Relaxed structures from a DFT study of F on Se's site at the intrinsic stacking fault on (111) in ZnSe (F-43m)

They can include metastable forms and reference structures, such as a clean host or a free molecule. Learned potentials proposed many of the starting structures, and made any amorphous part.

A guest at one site (FSe95Zn96, charge +1), relaxed in r2SCAN:
192
Lattice="12.0207 -6.9402 0 0 13.8803 0 0 0 26.1967" pbc="T T T"
Se 12.013 -6.936 2.448
Se 6.004 -3.466 2.437
Se 10.014 -3.467 2.442
Se 8.006 0.002 2.439
Se 12.014 0.015 2.449
Se 1.995 3.477 2.445
Se 5.993 3.468 2.449
Se 10.007 3.474 2.445
Se 4.001 6.946 2.439
Se 8.009 6.941 2.442
Se 3.993 0.004 2.45
Se 1.993 10.42 2.45
Zn 8.007 -4.623 3.246
Zn 6.001 -1.153 3.248
Zn 10.011 -1.151 3.248
Zn 8.002 2.315 3.249
Zn 1.996 5.793 3.249
Zn 6.002 5.786 3.248
Zn 3.999 9.26 3.248
Zn 12.016 -4.623 3.259
Zn 1.991 -1.149 3.27
Zn 3.988 2.314 3.272
Zn 12.011 2.329 3.272
Zn 10.011 5.786 3.259
Se 7.999 -4.618 5.706
Se 12.007 -4.619 5.723
Se 1.985 -1.146 5.738
Se 5.994 -1.148 5.707
Se 10.006 -1.146 5.707
Se 3.969 2.31 5.74
Se 7.995 2.316 5.709
Se 12.004 2.348 5.74
Se 1.992 5.798 5.709
Se 5.996 5.788 5.707
Se 10.003 5.792 5.723
Se 3.991 9.264 5.707
Zn 9.999 -5.773 6.516
Zn 3.996 -2.307 6.519
Zn 7.999 -2.303 6.507
Zn 12.01 -2.298 6.512
Zn 5.99 1.164 6.516
Zn 10.003 1.165 6.514
Zn 3.992 4.635 6.514
Zn 7.995 4.629 6.512
Zn 1.987 8.111 6.516
Zn 5.994 8.104 6.507
Zn 1.963 1.155 6.575
Zn 12.002 4.662 6.575
Se 9.954 -5.747 8.982
Se 3.992 -2.305 8.985
Se 7.989 -2.294 8.968
Se 12.015 -2.297 8.973
Se 5.984 1.166 8.98
Se 10.001 1.16 8.978
Se 3.996 4.639 8.978
Se 7.996 4.624 8.973
Se 1.983 8.115 8.98
Se 5.981 8.108 8.968
Se 1.928 1.142 9.067
Se 11.996 4.7 9.067
Zn 6 -3.464 9.791
Zn 9.997 -3.427 9.775
Zn 3.981 0.011 9.772
Zn 7.992 0.011 9.789
Zn 12.007 0.011 9.795
Zn 1.997 3.48 9.765
Zn 5.994 3.476 9.795
Zn 10.006 3.47 9.765
Zn 7.967 6.936 9.775
Zn 3.986 6.954 9.789
Zn 1.981 10.427 9.772
Zn 11.892 -6.866 9.919
F 11.577 -6.684 11.904
Se 10.046 -3.469 12.234
Se 9.973 3.45 12.246
Se 1.999 3.518 12.246
Se 8.027 6.914 12.234
Se 6.016 -3.473 12.258
Se 4.029 -0.034 12.254
Se 8.02 -0.029 12.255
Se 6.008 3.455 12.263
Se 0.012 6.95 12.263
Se 4.035 6.949 12.255
Se 2.044 10.408 12.254
Zn 10.068 -5.813 12.912
Zn 8.027 -2.345 13.093
Zn 12.005 -2.29 13.117
Zn 6.049 1.144 13.098
Zn 10.006 1.12 13.096
Zn 7.986 4.628 13.117
Zn 4.033 4.655 13.096
Zn 2.034 8.069 13.098
Zn 6.044 8.101 13.093
Zn 4.041 -2.333 13.153
Zn 2.421 1.409 13.249
Zn 12.011 4.139 13.249
Se 10.068 -5.813 15.404
Se 8.038 -2.335 15.543
Se 10.033 1.141 15.548
Se 4.028 4.621 15.548
Se 6.041 8.087 15.543
Se 4.028 -2.326 15.583
Se 6.033 1.144 15.55
Se 2.032 1.153 15.584
Se 0.019 4.621 15.556
Se 8.028 4.614 15.556
Se 2.025 8.083 15.55
Se 0.018 11.544 15.584
Zn 10.041 -3.514 16.336
Zn 8.064 6.941 16.336
Zn 12.003 -6.93 16.357
Zn 6.044 -3.49 16.388
Zn 4.053 -0.016 16.41
Zn 8.034 -0.025 16.381
Zn 10.008 3.44 16.401
Zn 2.025 3.493 16.401
Zn 6.024 3.458 16.387
Zn 0.017 6.934 16.387
Zn 4.038 6.935 16.381
Zn 2.04 10.378 16.41
Se 6.027 -3.48 18.83
Se 10.033 -3.495 18.788
Se 0.016 -0.009 18.796
Se 4.025 -0.005 18.842
Se 8.029 -0.015 18.823
Se 2.02 3.465 18.836
Se 6.028 3.462 18.827
Se 10.029 3.458 18.836
Se 0.015 6.929 18.827
Se 4.027 6.934 18.823
Se 8.043 6.939 18.788
Se 2.016 10.397 18.842
Zn 8.034 -4.638 19.642
Zn 2.017 -1.164 19.648
Zn 10.033 -1.182 19.634
Zn 0.01 2.305 19.641
Zn 6.04 5.783 19.634
Zn 10.029 5.779 19.641
Zn 6.03 -1.169 19.658
Zn 4.026 2.313 19.66
Zn 8.024 2.297 19.655
Zn 2.023 5.782 19.655
Zn 0.01 9.237 19.66
Zn 4.027 9.243 19.658
Se 8.025 -4.633 22.089
Se 2.007 -1.159 22.094
Se 6.018 -1.162 22.102
Se 10.026 -1.169 22.084
Se 0.007 2.308 22.088
Se 4.015 2.311 22.104
Se 8.021 2.305 22.1
Se 2.014 5.781 22.1
Se 6.025 5.782 22.084
Se 10.026 5.78 22.088
Se 0.006 9.247 22.104
Se 4.016 9.249 22.102
Zn 10.025 -5.788 22.915
Zn 4.011 -2.316 22.919
Zn 8.024 -2.321 22.914
Zn 10.023 1.144 22.915
Zn 2.009 1.155 22.918
Zn 6.017 1.151 22.923
Zn 0.008 4.622 22.915
Zn 4.021 4.628 22.915
Zn 8.022 4.622 22.915
Zn 2.011 8.094 22.923
Zn 6.022 8.092 22.914
Zn 0.004 11.563 22.918
Se 10.019 -5.784 25.366
Se 4.004 -2.312 25.37
Se 8.016 -2.316 25.365
Se 2.001 1.158 25.369
Se 6.008 1.155 25.373
Se 10.017 1.154 25.367
Se 0.002 4.629 25.367
Se 4.009 4.628 25.367
Se 8.012 4.624 25.367
Se 12.019 4.628 25.369
Se 2.004 8.1 25.373
Se 6.014 8.096 25.365
Zn 6.01 -3.47 26.178
Zn 10.02 -3.471 26.183
Zn -0.001 0 26.187
Zn 4.002 0.001 26.189
Zn 8.013 -0.003 26.181
Zn 2.004 3.472 26.184
Zn 6.007 3.469 26.188
Zn 10.016 3.468 26.184
Zn 0 6.944 26.188
Zn 4.009 6.942 26.181
Zn 8.016 6.938 26.183
Zn 2 10.414 26.189

A guest at one site (FSe95Zn96, charge +1), relaxed in r2SCAN:
192
Lattice="12.0207 -6.9402 0 0 13.8803 0 0 0 26.1967" pbc="T T T"
Se 6.014 -3.471 2.441
Se 10.016 -3.469 2.441
Se 0.001 0.001 2.442
Se 4.008 0 2.44
Se 8.017 -0.002 2.441
Se 2.003 3.468 2.442
Se 6.01 3.467 2.442
Se 10.02 3.472 2.443
Se 0.002 6.942 2.448
Se 4.007 6.937 2.443
Se 8.013 6.938 2.448
Se 2.006 10.412 2.442
Zn 8.017 -4.629 3.262
Zn 2.005 -1.156 3.26
Zn 6.012 -1.158 3.256
Zn 10.021 -1.158 3.262
Zn -0.001 2.314 3.26
Zn 4.007 2.312 3.26
Zn 8.017 2.312 3.254
Zn 2.004 5.78 3.261
Zn 6.009 5.779 3.261
Zn 10.02 5.784 3.261
Zn 0.004 9.257 3.261
Zn 4.01 9.252 3.254
Se 8.028 -4.636 5.719
Se 2.012 -1.159 5.717
Se 6.021 -1.163 5.711
Se 10.033 -1.164 5.719
Se 0.008 2.309 5.719
Se 4.013 2.308 5.717
Se 8.024 2.307 5.71
Se 2.01 5.778 5.717
Se 6.012 5.773 5.718
Se 10.026 5.781 5.717
Se 4.017 9.248 5.71
Se 0.01 9.258 5.718
Zn 10.033 -5.792 6.541
Zn 4.017 -2.319 6.521
Zn 8.025 -2.32 6.52
Zn 2.011 1.152 6.53
Zn 6.021 1.151 6.521
Zn 10.029 1.152 6.52
Zn 0.015 4.618 6.541
Zn 4.008 4.618 6.536
Zn 8.022 4.62 6.519
Zn 2.013 8.094 6.519
Zn 6.02 8.089 6.52
Zn 0.009 11.571 6.536
Se 10.049 -5.799 9.007
Se 8.032 -2.323 8.979
Se 2.024 1.145 8.997
Se 6.028 1.15 8.98
Se 10.037 1.149 8.979
Se 0.029 4.607 9.007
Se 4.007 4.612 9.002
Se 8.028 4.619 8.978
Se 2.018 8.089 8.978
Se 6.027 8.084 8.979
Se 0.013 11.575 9.001
Se 4.021 11.556 8.98
Zn 10.032 -3.478 9.798
Zn 4.028 -0.012 9.791
Zn 8.033 -0.008 9.785
Zn 6.025 3.466 9.789
Zn 10.031 3.462 9.791
Zn 0.018 6.93 9.792
Zn 4.021 6.933 9.791
Zn 8.031 6.93 9.792
Zn 2.015 10.4 9.789
Zn 6.027 10.398 9.785
Zn 0.038 0 9.85
Zn 2.023 3.437 9.85
Se 10.031 -3.478 12.27
Se 0.075 0.016 12.347
Se 4.071 -0.037 12.262
Se 8.044 -0.011 12.251
Se 2.027 3.398 12.347
Se 6.027 3.472 12.257
Se 10.028 3.46 12.26
Se 0.023 6.925 12.262
Se 4.021 6.936 12.26
Se 8.039 6.928 12.262
Se 2.01 10.395 12.257
Se 6.035 10.389 12.251
Zn 10.041 -5.795 13.055
Zn 8.022 -2.318 13.077
Zn 10.039 1.145 13.073
Zn 6.057 1.16 13.06
Zn 0.022 4.612 13.055
Zn 4.017 4.625 13.051
Zn 8.029 4.619 13.081
Zn 2.018 8.088 13.081
Zn 6.032 8.084 13.073
Zn 4.027 11.525 13.06
Zn 0.006 11.559 13.051
Zn 2.131 1.083 13.198
F 2.444 0.903 15.182
Se 9.993 -5.75 15.535
Se 8.002 -2.306 15.542
Se 11.98 -2.309 15.535
Se 5.993 1.18 15.519
Se 9.991 1.151 15.538
Se 4.05 4.642 15.533
Se 8.017 4.64 15.547
Se 1.993 8.087 15.547
Se 6.002 8.122 15.538
Se 0.008 11.522 15.533
Se 3.978 11.571 15.519
Zn 3.948 0.034 16.199
Zn 5.991 -3.443 16.369
Zn 9.98 -3.448 16.417
Zn 7.981 0.003 16.369
Zn 11.992 0.03 16.378
Zn 9.994 3.445 16.377
Zn 6.041 3.463 16.395
Zn 4.017 6.973 16.377
Zn 7.974 6.951 16.378
Zn 2.025 10.387 16.395
Zn 2.01 3.949 16.527
Zn 11.609 6.695 16.527
Se 3.939 0.04 18.685
Se 5.979 -3.451 18.813
Se 9.975 -3.446 18.843
Se 7.982 0.018 18.813
Se 12 0.006 18.825
Se 6.006 3.483 18.83
Se 10.007 3.481 18.824
Se 3.992 6.944 18.824
Se 7.998 6.955 18.825
Se 1.99 10.407 18.83
Se 12.012 -6.924 18.854
Se 1.985 3.469 18.854
Zn 2.023 -1.163 19.634
Zn 5.947 -1.12 19.588
Zn 4.023 2.3 19.634
Zn 11.96 -4.592 19.659
Zn 9.983 -1.124 19.659
Zn 8.006 2.322 19.658
Zn 12.003 2.319 19.658
Zn 1.985 5.815 19.678
Zn 5.997 5.796 19.658
Zn 9.981 5.784 19.678
Zn 3.995 9.256 19.658
Zn 7.969 9.267 19.659
Se 5.978 -1.138 22.047
Se 7.993 -4.616 22.099
Se 12.007 -4.619 22.096
Se 1.995 -1.146 22.076
Se 9.997 -1.144 22.099
Se 3.994 2.315 22.076
Se 8.003 2.321 22.1
Se 12.01 2.319 22.1
Se 1.989 5.79 22.109
Se 6 5.79 22.1
Se 10.004 5.793 22.109
Se 3.995 9.259 22.1
Zn 9.997 -5.769 22.925
Zn 3.998 -2.303 22.913
Zn 7.979 -2.293 22.901
Zn 11.998 -2.303 22.925
Zn 1.995 1.162 22.915
Zn 5.997 1.16 22.913
Zn 10.006 1.167 22.93
Zn 3.999 4.627 22.916
Zn 7.999 4.63 22.929
Zn 12.016 4.634 22.917
Zn 1.993 8.108 22.929
Zn 5.996 8.102 22.93
Se 10.009 -5.777 25.37
Se 4.002 -2.308 25.36
Se 8 -2.305 25.353
Se 12.011 -2.309 25.37
Se 1.997 1.16 25.361
Se 6.003 1.159 25.36
Se 10.012 1.162 25.374
Se 4 4.626 25.364
Se 8.008 4.63 25.373
Se 12.018 4.633 25.364
Se 1.998 8.1 25.373
Se 6.003 8.099 25.374
Zn 12.015 -6.935 26.187
Zn 6.004 -3.465 26.187
Zn 10.003 -3.462 26.185
Zn 4.001 0.003 26.186
Zn 8.007 0.003 26.187
Zn 12.015 0.004 26.194
Zn 1.996 3.472 26.187
Zn 6.004 3.47 26.187
Zn 10.016 3.476 26.189
Zn 4.001 6.939 26.189
Zn 8.007 6.943 26.194
Zn 2 10.416 26.187

A guest at one site (FSe95Zn96, charge +1), relaxed in r2SCAN:
192
Lattice="12.0207 -6.9402 0 0 13.8803 0 0 0 26.1967" pbc="T T T"
Zn 5.99 3.458 0.007
Se 10.009 -3.484 2.446
Se 8.003 -0.007 2.437
Se 12.007 -0.01 2.433
Se 9.996 3.46 2.44
Se 3.995 6.934 2.437
Se 7.995 6.927 2.44
Se 12.005 6.931 2.448
Se 1.988 10.41 2.446
Se 5.995 10.404 2.433
Se 3.99 -0.006 2.457
Se 5.966 3.444 2.476
Se 1.99 3.459 2.457
Zn 6.001 -1.166 3.238
Zn 10.005 -1.167 3.241
Zn 7.993 2.305 3.248
Zn 12.004 2.303 3.236
Zn 1.991 5.78 3.238
Zn 5.993 5.769 3.248
Zn 9.998 5.773 3.249
Zn 3.992 9.247 3.241
Zn 7.997 9.244 3.236
Zn 12.011 -4.641 3.262
Zn 3.961 2.287 3.321
Zn 1.986 12.723 3.262
Se 11.992 -4.636 5.735
Se 6.008 -1.165 5.703
Se 10.002 -1.165 5.705
Se 7.984 2.303 5.712
Se 11.999 2.288 5.697
Se 1.995 5.785 5.703
Se 5.987 5.763 5.712
Se 10 5.773 5.71
Se 3.992 9.244 5.705
Se 7.981 9.247 5.697
Se 1.981 12.703 5.735
Se 3.907 2.256 5.817
Zn 8.008 -2.328 6.519
Zn 12.016 -2.31 6.482
Zn 5.979 1.143 6.495
Zn 9.993 1.147 6.513
Zn 3.979 4.607 6.495
Zn 7.998 4.617 6.517
Zn 11.996 4.589 6.503
Zn 1.988 8.099 6.519
Zn 5.99 8.081 6.513
Zn 9.972 8.094 6.503
Zn 4.007 11.561 6.482
Zn 1.878 1.084 6.639
F 1.55 0.895 8.621
Se 10.029 -5.763 8.957
Se 8.016 -2.301 8.98
Se 11.984 -2.294 8.958
Se 6.036 1.185 8.972
Se 10.024 1.184 8.973
Se 4.044 4.635 8.972
Se 8.016 4.628 8.978
Se 2.015 8.093 8.98
Se 6.038 8.089 8.973
Se 4.005 11.526 8.958
Se 0.023 11.567 8.957
Zn 0.048 0.028 9.639
Zn 9.997 -3.474 9.829
Zn 8.056 0.009 9.816
Zn 12.012 0.037 9.808
Zn 10.028 3.499 9.812
Zn 8.044 6.935 9.812
Zn 4.036 6.972 9.816
Zn 1.99 10.394 9.829
Zn 6.038 10.384 9.808
Zn 6.04 3.487 9.866
Zn 4.425 -0.249 9.97
Zn 1.997 3.957 9.97
Se 0.049 0.029 12.13
Se 6.03 -3.463 12.262
Se 10.032 -3.457 12.27
Se 4.034 0.005 12.303
Se 8.037 0.011 12.269
Se 2.022 3.491 12.303
Se 6.03 3.482 12.297
Se 10.04 3.489 12.261
Se 0.016 6.953 12.262
Se 4.028 6.955 12.269
Se 8.042 6.95 12.261
Se 2.022 10.417 12.27
Zn 10.064 -5.783 13.06
Zn 8.027 -2.304 13.109
Zn 12.01 -2.285 13.122
Zn 1.984 1.146 13.084
Zn 6.058 1.174 13.132
Zn 10.039 1.178 13.104
Zn 8.045 4.645 13.108
Zn 4.045 4.659 13.132
Zn 2.018 8.104 13.109
Zn 6.04 8.105 13.104
Zn 4.026 11.544 13.122
Zn 0.023 11.607 13.06
Se 10.044 -5.781 15.518
Se 2.02 1.166 15.527
Se 0.015 11.589 15.518
Se 4.022 -2.309 15.561
Se 8.028 -2.306 15.555
Se 6.029 1.165 15.569
Se 10.034 1.169 15.552
Se 0.011 4.638 15.561
Se 4.023 4.639 15.569
Se 8.03 4.636 15.554
Se 2.017 8.106 15.555
Se 6.029 8.105 15.552
Zn 6.028 -3.465 16.385
Zn 10.029 -3.475 16.371
Zn 0.015 0.009 16.373
Zn 4.02 0.007 16.378
Zn 8.037 0.006 16.387
Zn 2.016 3.478 16.378
Zn 6.031 3.482 16.389
Zn 10.04 3.486 16.37
Zn 0.013 6.954 16.385
Zn 4.023 6.958 16.387
Zn 8.039 6.952 16.37
Zn 2.006 10.423 16.371
Se 6.017 -3.465 18.829
Se 10.024 -3.471 18.818
Se 0.008 0.005 18.817
Se 4.011 0.006 18.823
Se 8.024 0.004 18.83
Se 2.011 3.471 18.823
Se 6.02 3.476 18.832
Se 10.029 3.477 18.818
Se 0.008 6.944 18.829
Se 4.015 6.947 18.83
Se 8.025 6.947 18.818
Se 2.006 10.417 18.818
Zn 8.021 -4.624 19.646
Zn 2.008 -1.153 19.644
Zn 6.016 -1.151 19.646
Zn 10.026 -1.158 19.645
Zn 0.005 2.315 19.644
Zn 4.014 2.318 19.648
Zn 8.026 2.319 19.646
Zn 2.012 5.786 19.646
Zn 6.022 5.791 19.646
Zn 10.024 5.788 19.644
Zn 0.006 9.258 19.646
Zn 4.01 9.262 19.645
Se 8.014 -4.627 22.095
Se 2.001 -1.156 22.095
Se 6.01 -1.155 22.098
Se 10.02 -1.16 22.096
Se 0 2.311 22.095
Se 4.006 2.313 22.099
Se 8.014 2.313 22.097
Se 2.005 5.782 22.098
Se 6.01 5.784 22.097
Se 10.014 5.781 22.097
Se 0 9.254 22.096
Se 4.005 9.257 22.096
Zn 4.005 -2.31 22.914
Zn 8.014 -2.314 22.911
Zn 2.002 1.156 22.915
Zn 6.01 1.158 22.916
Zn 10.017 1.155 22.909
Zn 0.002 4.623 22.914
Zn 4.007 4.626 22.916
Zn 8.009 4.624 22.919
Zn 12.018 4.627 22.913
Zn 2.003 8.098 22.911
Zn 6.009 8.098 22.909
Zn 10.016 8.095 22.913
Se 8.01 -2.319 25.367
Se 12.017 -2.322 25.37
Se 1.995 1.152 25.372
Se 6.001 1.152 25.373
Se 10.011 1.152 25.363
Se 3.998 4.621 25.373
Se 7.994 4.615 25.377
Se 12.01 4.623 25.369
Se 1.996 8.097 25.367
Se 6.003 8.094 25.363
Se 10.009 8.089 25.369
Se 3.998 11.568 25.37
Zn 10.012 -3.478 26.181
Zn 3.997 -0.001 26.188
Zn 8.008 -0.006 26.174
Zn 12.014 -0.006 26.171
Zn 1.998 3.462 26.188
Zn 10.005 3.465 26.177
Zn 3.999 6.938 26.174
Zn 8.003 6.932 26.177
Zn 12.012 6.935 26.182
Zn 1.994 10.41 26.181
Zn 6.002 10.407 26.171

A guest at one site (FSe95Zn96, charge +1), relaxed in r2SCAN:
192
Lattice="12.0207 -6.9402 0 0 13.8803 0 0 0 26.1967" pbc="T T T"
Zn 9.984 -3.45 0.034
Zn 6.034 3.463 0.009
Zn 2.022 10.394 0.009
Zn 2.007 3.949 0.152
Zn 11.608 6.699 0.152
Se 3.94 0.039 2.309
Se 5.98 -3.452 2.434
Se 7.983 0.018 2.434
Se 12.001 0.007 2.444
Se 6.005 3.484 2.446
Se 10.007 3.482 2.441
Se 3.992 6.944 2.441
Se 7.998 6.955 2.444
Se 1.989 10.409 2.446
Se 12.013 -6.924 2.477
Se 9.977 -3.446 2.461
Se 1.986 3.469 2.477
Zn 5.949 -1.121 3.21
Zn 11.96 -4.591 3.281
Zn 2.024 -1.165 3.256
Zn 9.985 -1.125 3.278
Zn 4.025 2.301 3.256
Zn 8.006 2.323 3.274
Zn 12.003 2.32 3.277
Zn 1.986 5.817 3.297
Zn 5.996 5.797 3.277
Zn 9.98 5.783 3.297
Zn 3.995 9.257 3.274
Zn 7.97 9.267 3.278
Se 7.993 -4.615 5.718
Se 12.007 -4.618 5.717
Se 1.995 -1.146 5.697
Se 5.978 -1.138 5.668
Se 9.998 -1.144 5.718
Se 3.995 2.316 5.697
Se 8.003 2.322 5.717
Se 12.009 2.32 5.718
Se 1.989 5.791 5.729
Se 5.999 5.791 5.719
Se 10.004 5.793 5.729
Se 3.995 9.26 5.717
Zn 9.998 -5.769 6.544
Zn 3.998 -2.304 6.532
Zn 7.98 -2.293 6.521
Zn 11.999 -2.303 6.544
Zn 1.996 1.162 6.534
Zn 5.998 1.16 6.532
Zn 10.005 1.168 6.548
Zn 3.999 4.628 6.536
Zn 7.999 4.631 6.547
Zn 12.016 4.634 6.536
Zn 1.993 8.109 6.547
Zn 5.995 8.103 6.548
Se 10.009 -5.777 8.988
Se 4.001 -2.307 8.979
Se 8 -2.305 8.972
Se 12.011 -2.309 8.988
Se 1.997 1.161 8.98
Se 6.003 1.159 8.979
Se 10.011 1.162 8.992
Se 4 4.627 8.983
Se 8.008 4.631 8.991
Se 12.018 4.634 8.983
Se 1.998 8.101 8.991
Se 6.003 8.101 8.992
Zn 12.015 -6.934 9.811
Zn 6.004 -3.463 9.812
Zn 10.003 -3.461 9.808
Zn 4.001 0.004 9.809
Zn 8.006 0.003 9.812
Zn 12.015 0.004 9.815
Zn 1.996 3.473 9.811
Zn 6.004 3.471 9.811
Zn 10.015 3.476 9.813
Zn 4.001 6.94 9.813
Zn 8.008 6.944 9.815
Zn 2 10.416 9.811
Se 6.013 -3.468 12.268
Se 10.017 -3.469 12.265
Se 0.001 0.002 12.267
Se 4.007 0 12.266
Se 8.014 -0.003 12.268
Se 2.003 3.469 12.267
Se 6.01 3.468 12.267
Se 10.02 3.472 12.269
Se 0.002 6.938 12.271
Se 4.007 6.937 12.269
Se 8.017 6.94 12.271
Se 2.006 10.412 12.267
Zn 10.02 -5.781 13.094
Zn 4.009 -2.313 13.092
Zn 8.018 -2.316 13.099
Zn 2.005 1.156 13.093
Zn 6.011 1.155 13.092
Zn 10.018 1.156 13.088
Zn 0 4.624 13.094
Zn 4.007 4.623 13.093
Zn 8.014 4.625 13.09
Zn 2.005 8.098 13.09
Zn 6.011 8.097 13.088
Zn 0.003 11.57 13.093
Se 10.025 1.153 15.547
Se 6.018 8.093 15.547
Se 10.028 -5.788 15.556
Se 4.018 -2.317 15.552
Se 8.035 -2.325 15.561
Se 6.019 1.149 15.552
Se 2.012 1.152 15.554
Se 0.009 4.621 15.556
Se 4.011 4.618 15.554
Se 8.018 4.621 15.551
Se 2.011 8.097 15.551
Se 0.01 11.568 15.554
Zn 6.023 -3.475 16.362
Zn 10.039 -3.482 16.389
Zn 0.01 0 16.373
Zn 4.016 -0.005 16.367
Zn 8.025 -0.008 16.362
Zn 2.01 3.462 16.373
Zn 6.016 3.462 16.366
Zn 10.026 3.467 16.356
Zn 0.008 6.938 16.359
Zn 4.015 6.935 16.356
Zn 8.021 6.935 16.359
Zn 2.013 10.41 16.366
Se 6.031 -3.479 18.821
Se 0.016 -0.005 18.838
Se 4.022 -0.008 18.828
Se 8.033 -0.013 18.821
Se 2.017 3.459 18.838
Se 6.019 3.457 18.828
Se 10.033 3.463 18.815
Se 0.012 6.935 18.818
Se 4.021 6.931 18.815
Se 8.025 6.933 18.818
Se 2.02 10.41 18.828
Se 10.062 -3.495 18.857
Zn 8.035 -4.635 19.629
Zn 2.02 -1.157 19.642
Zn 6.029 -1.167 19.629
Zn 10.035 -1.17 19.629
Zn 4.016 2.3 19.642
Zn 8.031 2.304 19.618
Zn 2.017 5.781 19.619
Zn 6.024 5.774 19.623
Zn 10.027 5.774 19.619
Zn 0.015 9.248 19.623
Zn 4.024 9.244 19.618
Zn 0.046 2.287 19.701
Se 8.043 -4.636 22.094
Se 6.027 -1.166 22.09
Se 10.04 -1.176 22.094
Se 4.035 2.305 22.115
Se 8.046 2.307 22.079
Se 2.013 5.786 22.085
Se 6.025 5.775 22.088
Se 10.021 5.775 22.085
Se 0.016 9.246 22.088
Se 4.029 9.23 22.079
Se 2.025 12.704 22.115
Se 0.099 2.257 22.196
Zn 10.048 -5.797 22.876
Zn 8.028 -2.321 22.898
Zn 10.038 1.142 22.895
Zn 6.054 1.154 22.884
Zn 0.028 4.608 22.876
Zn 4.012 4.63 22.867
Zn 8.02 4.612 22.901
Zn 2.02 8.099 22.901
Zn 6.034 8.087 22.895
Zn 4.031 11.531 22.884
Zn 0 11.562 22.867
Zn 2.129 1.085 23.016
F 2.453 0.897 24.998
Se 5.995 1.176 25.338
Se 4.042 4.642 25.344
Se 0.005 11.53 25.344
Se 3.983 11.571 25.338
Se 9.99 -5.755 25.353
Se 8.005 -2.308 25.359
Se 11.983 -2.303 25.353
Se 9.992 1.153 25.355
Se 8.012 4.638 25.362
Se 1.993 8.093 25.362
Se 6.001 8.122 25.355
Zn 3.952 0.032 26.022
Zn 5.995 -3.444 26.186
Zn 7.984 0.001 26.186
Zn 11.993 0.034 26.193
Zn 9.992 3.448 26.188
Zn 7.971 6.948 26.193
Zn 4.014 6.974 26.188
